Relaxed crystal structures

KCrO(SO4) (C2/c), relaxed in r2SCAN+U:
{"group": "C2/c", "cell": {"a": 7.187, "b": 9.214, "c": 6.859, "beta": 110.4}, "sites": [["K", "4e", 0, 0.6549, 0.25], ["Cr", "4a", 0, 0, 0], ["S", "4e", 0, 0.2961, 0.25], ["O", "4e", 0, 0.941, 0.25], ["O", "8f", 0.153, 0.3869, 0.3969], ["O", "8f", 0.093, 0.201, 0.1308]]}

K2CrO3 (Cmcm), relaxed in r2SCAN+U:
{"group": "Cmcm", "cell": {"a": 11.586, "b": 6.549, "c": 5.673}, "sites": [["K", "8g", 0.1521, 0.7139, 0.25], ["Cr", "4c", 0, 0.1739, 0.25], ["O", "8g", 0.1251, 0.3146, 0.25], ["O", "4a", 0, 0, 0]]}

K2Cr2O5 (C2/m), relaxed in r2SCAN+U:
{"group": "C2/m", "cell": {"a": 10.449, "b": 3.927, "c": 6.515, "beta": 102.3}, "sites": [["K", "4i", 0.5947, 0, 0.8412], ["Cr", "4i", 0.152, 0, 0.4068], ["O", "2c", 0, 0, 0.5], ["O", "4i", 0.1331, 0, 0.1439], ["O", "4i", 0.3217, 0, 0.5506]]}

CrO (P42/mmc), relaxed in PBE+U:
{"group": "P4_2/mmc", "cell": {"a": 3.019, "c": 5.395}, "sites": [["Cr", "2c", 0, 0.5, 0], ["O", "2e", 0, 0, 0.25]]}

Cr2O3 (R-3c), relaxed in PBE+U:
{"group": "R-3c", "cell": {"a": 5.025, "c": 13.749}, "sites": [["Cr", "12c", 0, 0, 0.3478], ["O", "18e", 0.3042, 0, 0.25]]}
